Relaxed crystal structures

Mg16Zn16OTe31 (Cmm2), relaxed in HSEsol:
{"group": "Cmm2", "cell": {"a": 17.433, "b": 17.487, "c": 12.485}, "sites": [["O", "2a", 0, 0, 0.1287], ["Te", "2b", 0, 0.5, 0.133], ["Te", "4c", 0.25, 0.25, 0.1314], ["Te", "4d", 0.2399, 0, 0.1319], ["Te", "4e", 0, 0.2416, 0.1283], ["Te", "2a", 0, 0, 0.6336], ["Te", "2b", 0, 0.5, 0.631], ["Te", "4c", 0.25, 0.25, 0.6342], ["Te", "4d", 0.2477, 0, 0.6332], ["Te", "4e", 0, 0.2493, 0.6329], ["Mg", "4e", 0, 0.0955, 0.0353], ["Mg", "4e", 0, 0.372, 0.0011], ["Mg", "8f", 0.2486, 0.1244, -0.0015], ["Mg", "4e", 0, 0.1245, 0.4997], ["Mg", "4e", 0, 0.3746, 0.4987], ["Mg", "8f", 0.2463, 0.124, 0.4971], ["Zn", "4d", 0.0992, 0, 0.2272], ["Zn", "4d", 0.3701, 0, 0.2484], ["Zn", "8f", 0.1239, 0.2492, 0.248], ["Zn", "4d", 0.124, 0, 0.7557], ["Zn", "4d", 0.3745, 0, 0.7486], ["Zn", "8f", 0.1235, 0.2471, 0.7551], ["Te", "8f", 0.1204, 0.1202, 0.3577], ["Te", "8f", 0.3736, 0.1256, 0.366], ["Te", "8f", 0.1173, 0.1221, 0.8783], ["Te", "8f", 0.3748, 0.125, 0.8673]]}

LiMg16Zn15Te31F (Cm), relaxed in HSEsol:
{"group": "Cm", "cell": {"a": 17.661, "b": 17.499, "c": 12.657, "beta": 90.27}, "sites": [["F", "2a", 0.0026, 0, 0.0423], ["Li", "2a", 0.1441, 0, 0.2667], ["Zn", "2a", 0.8406, 0, 0.2841], ["Mg", "4b", 0.0021, 0.1037, -0.0024], ["Te", "2a", 0.5003, 0, 0.1284], ["Te", "4b", 0.2484, 0.2495, 0.1334], ["Te", "2a", 0.2549, 0, 0.1275], ["Te", "2a", 0.7456, 0, 0.1306], ["Te", "4b", -0.0003, 0.2366, 0.1287], ["Te", "2a", -0.0001, 0, 0.636], ["Te", "2a", 0.5001, 0, 0.6321], ["Te", "4b", 0.2505, 0.2495, 0.6373], ["Te", "2a", 0.2523, 0, 0.6299], ["Te", "2a", 0.7479, 0, 0.6322], ["Te", "4b", -0.0002, 0.2504, 0.6347], ["Mg", "4b", 0.0007, 0.3686, 0.0024], ["Mg", "4b", 0.253, 0.1244, 0.9987], ["Mg", "4b", 0.7506, 0.1275, 0.9988], ["Mg", "4b", 0.0025, 0.1247, 0.5037], ["Mg", "4b", -0.0004, 0.3745, 0.4991], ["Mg", "4b", 0.2506, 0.1271, 0.4983], ["Mg", "4b", 0.7467, 0.1273, 0.5028], ["Zn", "2a", 0.3765, 0, 0.2454], ["Zn", "2a", 0.6207, 0, 0.2497], ["Zn", "4b", 0.1229, 0.2488, 0.2509], ["Zn", "4b", 0.8751, 0.25, 0.2448], ["Zn", "2a", 0.1286, 0, 0.7476], ["Zn", "2a", 0.8729, 0, 0.7489], ["Zn", "2a", 0.3761, 0, 0.7496], ["Zn", "2a", 0.6239, 0, 0.7508], ["Zn", "4b", 0.1247, 0.2494, 0.7517], ["Zn", "4b", 0.8766, 0.2493, 0.7522], ["Te", "4b", 0.1241, 0.1288, 0.3723], ["Te", "4b", 0.874, 0.1274, 0.3725], ["Te", "4b", 0.3758, 0.1259, 0.3645], ["Te", "4b", 0.6238, 0.1247, 0.3659], ["Te", "4b", 0.1266, 0.1236, 0.868], ["Te", "4b", 0.8758, 0.1234, 0.8692], ["Te", "4b", 0.3772, 0.1255, 0.8675], ["Te", "4b", 0.6248, 0.1252, 0.8689]]}

NaMg16Zn15Te31F (Cm), relaxed in HSEsol:
{"group": "Cm", "cell": {"a": 17.659, "b": 17.483, "c": 12.656, "beta": 90.4}, "sites": [["F", "2a", 0.0113, 0, 0.0534], ["Na", "2a", 0.0935, 0, 0.213], ["Zn", "2a", 0.8385, 0, 0.2854], ["Mg", "4b", 0.0029, 0.1038, -0.0046], ["Te", "2a", 0.499, 0, 0.1285], ["Te", "4b", 0.2478, 0.2491, 0.1333], ["Te", "2a", 0.253, 0, 0.129], ["Te", "2a", 0.7446, 0, 0.1307], ["Te", "4b", -0.0003, 0.2353, 0.1288], ["Te", "2a", 0, 0, 0.6349], ["Te", "2a", 0.5001, 0, 0.6321], ["Te", "4b", 0.2505, 0.2487, 0.6367], ["Te", "2a", 0.2527, 0, 0.6298], ["Te", "2a", 0.7477, 0, 0.6322], ["Te", "4b", -0.0002, 0.2504, 0.6354], ["Mg", "4b", 0.0011, 0.3682, 0.0028], ["Mg", "4b", 0.2544, 0.1231, 0.9994], ["Mg", "4b", 0.7507, 0.1277, 0.9996], ["Mg", "4b", 0.0037, 0.1256, 0.5032], ["Mg", "4b", -0.0004, 0.3743, 0.4992], ["Mg", "4b", 0.2499, 0.1261, 0.4961], ["Mg", "4b", 0.7467, 0.1276, 0.5029], ["Zn", "2a", 0.3745, 0, 0.2457], ["Zn", "2a", 0.6194, 0, 0.2495], ["Zn", "4b", 0.1229, 0.248, 0.2533], ["Zn", "4b", 0.8746, 0.2496, 0.2441], ["Zn", "2a", 0.1289, 0, 0.7464], ["Zn", "2a", 0.8733, 0, 0.7472], ["Zn", "2a", 0.3764, 0, 0.7497], ["Zn", "2a", 0.6238, 0, 0.7511], ["Zn", "4b", 0.125, 0.2494, 0.7517], ["Zn", "4b", 0.8765, 0.2494, 0.7521], ["Te", "4b", 0.1237, 0.1267, 0.3704], ["Te", "4b", 0.8741, 0.1273, 0.3728], ["Te", "4b", 0.376, 0.1263, 0.3642], ["Te", "4b", 0.6236, 0.1245, 0.366], ["Te", "4b", 0.1275, 0.1232, 0.8679], ["Te", "4b", 0.8759, 0.1226, 0.8695], ["Te", "4b", 0.3778, 0.1257, 0.8675], ["Te", "4b", 0.625, 0.1253, 0.8693]]}

NaMg16Zn15HTe31 (Cm), relaxed in HSEsol:
{"group": "Cm", "cell": {"a": 17.621, "b": 17.664, "c": 12.615, "beta": 89.94}, "sites": [["H", "2a", 0.9586, 0, 0.1572], ["Na", "2a", 0.0819, 0, 0.2263], ["Zn", "2a", 0.8843, 0, 0.2352], ["Mg", "4b", 0.9986, 0.1479, -0.0237], ["Te", "2a", 0.5005, 0, 0.1334], ["Te", "4b", 0.2499, 0.2501, 0.132], ["Te", "2a", 0.2478, 0, 0.1332], ["Te", "2a", 0.7515, 0, 0.1327], ["Te", "4b", 0.0007, 0.2502, 0.1356], ["Te", "2a", 0.0002, 0, 0.6281], ["Te", "2a", 0.4997, 0, 0.6321], ["Te", "4b", 0.2503, 0.2507, 0.63], ["Te", "2a", 0.2505, 0, 0.6309], ["Te", "2a", 0.7495, 0, 0.6314], ["Te", "4b", -0.0007, 0.2509, 0.6348], ["Mg", "4b", -0.0004, 0.3759, 0.0009], ["Mg", "4b", 0.253, 0.1224, 1.0039], ["Mg", "4b", 0.7479, 0.1246, 1.0021], ["Mg", "4b", 0.0008, 0.1286, 0.4985], ["Mg", "4b", -0.0006, 0.3749, 0.4994], ["Mg", "4b", 0.2483, 0.1252, 0.4968], ["Mg", "4b", 0.7518, 0.1239, 0.4964], ["Zn", "2a", 0.372, 0, 0.2463], ["Zn", "2a", 0.6262, 0, 0.2494], ["Zn", "4b", 0.1277, 0.2514, 0.2558], ["Zn", "4b", 0.8732, 0.249, 0.2519], ["Zn", "2a", 0.1244, 0, 0.7444], ["Zn", "2a", 0.876, 0, 0.7433], ["Zn", "2a", 0.3749, 0, 0.7495], ["Zn", "2a", 0.6243, 0, 0.7493], ["Zn", "4b", 0.126, 0.251, 0.7478], ["Zn", "4b", 0.8734, 0.2514, 0.7483], ["Te", "4b", 0.124, 0.1299, 0.3694], ["Te", "4b", 0.8767, 0.1223, 0.3631], ["Te", "4b", 0.375, 0.125, 0.366], ["Te", "4b", 0.6251, 0.1227, 0.3676], ["Te", "4b", 0.1283, 0.1241, 0.8656], ["Te", "4b", 0.8709, 0.124, 0.8637], ["Te", "4b", 0.3752, 0.1253, 0.8667], ["Te", "4b", 0.6245, 0.1251, 0.8669]]}

NaMg15Zn16HTe31 (Cm), relaxed in HSEsol:
{"group": "Cm", "cell": {"a": 17.577, "b": 17.392, "c": 12.707, "beta": 90.14}, "sites": [["Na", "2a", 0, 0, 0], ["Mg", "2a", 0.0396, 0, 0.5292], ["Mg", "2a", 0.2811, 0, 0.0342], ["Mg", "2a", 0.2873, 0, 0.5372], ["Mg", "2a", 0.5309, 0, 0.0344], ["Mg", "2a", 0.5344, 0, 0.538], ["Mg", "2a", 0.7517, 0, 0.0736], ["Mg", "2a", 0.7825, 0, 0.5304], ["Mg", "4b", 0.0343, 0.2454, 0.0382], ["Mg", "4b", 0.0341, 0.2492, 0.5387], ["Mg", "4b", 0.2859, 0.2514, 0.5372], ["Mg", "4b", 0.2875, 0.2506, 0.0315], ["Zn", "4b", 0.1575, 0.3717, 0.2882], ["Zn", "4b", 0.1587, 0.1251, 0.2815], ["Zn", "4b", 0.1606, 0.3722, 0.7881], ["Zn", "4b", 0.1632, 0.1212, 0.7877], ["Zn", "4b", 0.4101, 0.1249, 0.2847], ["Zn", "4b", 0.4106, 0.1317, 0.7889], ["Zn", "4b", 0.4117, 0.398, 0.7768], ["Zn", "4b", 0.4169, 0.3742, 0.2889], ["H", "2a", 0.9137, 0, 0.8269], ["Te", "2a", 0.1555, 0, 0.9057], ["Te", "2a", 0.1647, 0, 0.4006], ["Te", "2a", 0.4074, 0, 0.9016], ["Te", "2a", 0.411, 0, 0.4033], ["Te", "2a", 0.6571, 0, 0.4011], ["Te", "2a", 0.6593, 0, 0.9038], ["Te", "2a", 0.9104, 0, 0.4054], ["Te", "4b", 0.0348, 0.1203, 0.1672], ["Te", "4b", 0.0347, 0.3742, 0.1669], ["Te", "4b", 0.0356, 0.3745, 0.6723], ["Te", "4b", 0.0375, 0.1215, 0.6686], ["Te", "4b", 0.1593, 0.2482, 0.407], ["Te", "4b", 0.16, 0.2482, 0.9047], ["Te", "4b", 0.2846, 0.3787, 0.6699], ["Te", "4b", 0.2858, 0.1262, 0.167], ["Te", "4b", 0.2863, 0.37, 0.1764], ["Te", "4b", 0.287, 0.1265, 0.6699], ["Te", "4b", 0.4102, 0.2489, 0.4057], ["Te", "4b", 0.4117, 0.2659, 0.8991]]}

Mg16Zn16Te31S (Cmm2), relaxed in HSEsol:
{"group": "Cmm2", "cell": {"a": 17.536, "b": 17.563, "c": 12.567}, "sites": [["S", "2a", 0, 0, 0.1337], ["Te", "2b", 0, 0.5, 0.1329], ["Te", "4c", 0.25, 0.25, 0.1323], ["Te", "4d", 0.2457, 0, 0.1324], ["Te", "4e", 0, 0.2467, 0.1312], ["Te", "2a", 0, 0, 0.633], ["Te", "2b", 0, 0.5, 0.6321], ["Te", "4c", 0.25, 0.25, 0.6334], ["Te", "4d", 0.2492, 0, 0.6328], ["Te", "4e", 0, 0.2498, 0.6328], ["Mg", "4e", 0, 0.1129, 0.0137], ["Mg", "4e", 0, 0.3737, 0.0005], ["Mg", "8f", 0.2495, 0.1248, 0.9995], ["Mg", "4e", 0, 0.1249, 0.4999], ["Mg", "4e", 0, 0.3749, 0.4994], ["Mg", "8f", 0.2484, 0.1246, 0.4987], ["Zn", "4d", 0.1141, 0, 0.2404], ["Zn", "4d", 0.3728, 0, 0.2493], ["Zn", "8f", 0.1246, 0.2497, 0.2494], ["Zn", "4d", 0.1247, 0, 0.752], ["Zn", "4d", 0.3748, 0, 0.7495], ["Zn", "8f", 0.1243, 0.2489, 0.752], ["Te", "8f", 0.1231, 0.123, 0.3635], ["Te", "8f", 0.3744, 0.1252, 0.3667], ["Te", "8f", 0.122, 0.1238, 0.8715], ["Te", "8f", 0.3749, 0.125, 0.8673]]}
